Relaxed structures from a DFT study of interstitial C in Al2O3 (R-3c)

They can include metastable forms, forms that only their symmetry keeps from distorting, and reference structures, such as a clean host or a free molecule. Many lattices were held, and may come from another functional. Learned potentials proposed many of the starting structures, and made any amorphous part.

A supercell with the defect (76 Al, 1 C and 114 O atoms, charge +4), relaxed in r2SCAN:
191
Lattice="4.7596 10.9917 -4.3321 7.1393 -9.6178 -4.3321 -11.8989 -1.374 -4.3321" pbc="T T T"
Al 0.049 0.122 -11.18
Al 0.216 -2.748 -10.837
Al -2.381 1.411 -10.627
Al 2.4 1.354 -10.583
O 1.677 -2.859 -9.786
O 4.022 -1.261 -9.755
O 1.377 -0.057 -9.76
O -3.356 0.089 -9.779
O -3.102 2.861 -9.758
O -0.917 4.096 -9.757
O -3.1 5.383 -9.753
O -3.082 -5.316 -9.739
O -0.8 -3.948 -9.733
O 6.217 0.005 -9.742
O -0.748 1.14 -9.727
O 4.022 1.254 -9.735
O 1.636 2.826 -9.742
O -2.744 -2.82 -9.571
O -0.824 -1.649 -9.565
C -1.374 -2.837 -9.147
Al 7.13 -1.367 -8.965
Al -4.861 -5.504 -8.926
Al 2.39 -1.395 -8.912
Al -0.004 2.74 -8.892
Al 4.766 2.736 -8.888
Al -4.747 2.765 -8.918
Al -2.385 6.868 -8.905
Al 0.109 -5.586 -8.814
Al -2.584 -1.06 -8.792
Al -4.756 -8.209 -8.453
Al -4.732 8.257 -8.452
Al 2.409 -4.137 -8.437
Al 4.729 0.009 -8.438
Al 9.518 0.001 -8.432
Al -4.877 0.071 -8.407
Al -2.368 4.122 -8.434
Al 2.383 4.112 -8.393
Al 0.07 0.04 -8.332
Al -2.571 -4.481 -8.203
O -1.484 -2.926 -7.773
O -3.816 -9.554 -7.599
O -6.39 -8.362 -7.578
O -1.643 -8.37 -7.568
O -4.009 -6.712 -7.606
O -1.414 -5.591 -7.556
O -6.235 -5.498 -7.592
O 3.308 -5.504 -7.585
O 0.763 -4.276 -7.58
O -4.129 -4.211 -7.552
O 5.485 -4.228 -7.584
O -6.424 -2.622 -7.575
O 3.084 -2.642 -7.591
O 0.902 -1.402 -7.579
O 5.623 -1.384 -7.614
O 10.468 -1.39 -7.591
O -3.835 -1.35 -7.55
O -1.638 -0.161 -7.551
O -6.447 -0.102 -7.561
O 3.079 -0.114 -7.592
O -4.026 1.473 -7.579
O 0.744 1.502 -7.564
O 5.479 1.472 -7.573
O -6.208 2.748 -7.58
O -1.449 2.731 -7.598
O 3.3 2.743 -7.565
O 8.075 2.75 -7.595
O -4.011 3.989 -7.591
O 0.729 4.01 -7.579
O 5.488 4.001 -7.575
O -6.352 5.598 -7.639
O -1.649 5.604 -7.585
O 3.107 5.608 -7.588
O -3.836 6.87 -7.596
O 0.925 6.871 -7.587
O -1.655 8.132 -7.572
O -6.418 8.192 -7.608
O -4.046 9.73 -7.569
O 0.748 -6.795 -7.55
O 7.838 -2.6 -7.546
O 7.87 -0.128 -7.527
O 10.265 1.449 -7.542
Al 9.487 -2.776 -6.888
Al 4.709 -2.778 -6.751
Al 7.12 1.41 -6.759
Al -4.686 5.464 -6.762
Al 4.763 5.488 -6.755
Al -7.152 -6.868 -6.747
Al -2.386 -6.946 -6.686
Al 2.401 -6.88 -6.722
Al 0.12 -2.807 -6.664
Al -4.81 -2.723 -6.697
Al -7.147 1.396 -6.723
Al -2.387 1.428 -6.708
Al 2.394 1.38 -6.716
Al -0.003 5.494 -6.748
Al -2.383 9.611 -6.741
Al 6.943 -1.335 -6.372
Al 4.75 -5.5 -6.271
Al -9.509 2.742 -6.259
Al -4.763 2.738 -6.26
Al -2.375 6.875 -6.263
Al 2.373 6.863 -6.269
Al 7.149 6.869 -6.261
Al 2.379 -9.613 -6.241
Al -4.789 -5.505 -6.229
Al 0.018 -5.546 -6.193
Al -7.16 -1.361 -6.241
Al 2.392 -1.354 -6.249
Al 0.009 2.757 -6.24
Al 4.74 2.756 -6.25
Al -2.423 -1.286 -6.083
O -3.268 -2.755 -5.463
O -0.74 -1.515 -5.453
O 4.033 -9.738 -5.397
O 1.653 -8.137 -5.399
O 6.414 -8.128 -5.412
O -0.933 -6.895 -5.389
O 3.844 -6.866 -5.418
O -3.108 -5.61 -5.436
O 1.661 -5.613 -5.401
O 6.403 -5.603 -5.428
O -5.489 -4.003 -5.4
O -0.724 -4.022 -5.439
O 4.038 -4.005 -5.421
O -8.062 -2.74 -5.412
O 1.477 -2.746 -5.401
O 6.229 -2.716 -5.423
O -10.25 -1.473 -5.417
O -5.486 -1.478 -5.408
O 4.033 -1.483 -5.421
O -7.874 0.131 -5.405
O 1.643 0.112 -5.42
O 6.422 0.108 -5.389
O -3.137 0.162 -5.384
O -10.44 1.399 -5.417
O -5.693 1.383 -5.404
O -0.929 1.367 -5.429
O 3.834 1.373 -5.406
O -3.111 2.647 -5.417
O 1.65 2.64 -5.401
O 6.387 2.647 -5.409
O -7.865 2.681 -5.399
O -5.485 4.235 -5.425
O -0.725 4.235 -5.415
O 4.025 4.241 -5.41
O -3.292 5.492 -5.423
O 1.46 5.511 -5.395
O 6.221 5.495 -5.426
O -0.725 6.758 -5.417
O 4.026 6.75 -5.435
O 1.657 8.351 -5.403
O 6.413 8.368 -5.435
O 3.833 9.627 -5.432
Al 4.753 8.24 -4.707
Al 4.758 -8.233 -4.599
Al -2.377 -4.136 -4.566
Al 2.394 -4.131 -4.561
Al -9.518 0.016 -4.584
Al 0.005 0.006 -4.573
Al 4.728 -0.003 -4.555
Al -2.372 4.12 -4.578
Al 2.377 4.121 -4.58
Al -4.786 0.015 -4.54
Al 2.377 -6.87 -4.087
Al -4.776 -2.751 -4.063
Al 0.003 -2.754 -4.058
Al 4.736 -2.73 -4.08
Al -7.142 1.345 -4.07
Al -2.384 1.39 -4.064
Al 2.377 1.387 -4.077
Al -0.018 5.492 -4.104
Al 4.785 5.476 -4.123
O 3.11 -5.385 -3.252
O 0.921 -4.125 -3.251
O -1.654 -2.858 -3.258
O -4.025 -1.269 -3.252
O 0.72 -1.256 -3.26
O -1.46 -0.002 -3.264
O 0.725 1.272 -3.252
O -1.641 2.866 -3.253
O 3.103 -2.857 -3.25
O -6.218 -0.01 -3.238
O 3.29 0.007 -3.246
O -4.029 1.257 -3.229
O 3.107 2.88 -3.237
O 0.934 4.16 -3.232
O 3.148 5.403 -3.227
Al -2.38 -1.368 -2.414
Al 2.375 -1.367 -2.422
Al 0.007 2.758 -2.424
Al 0.003 0.018 -1.936
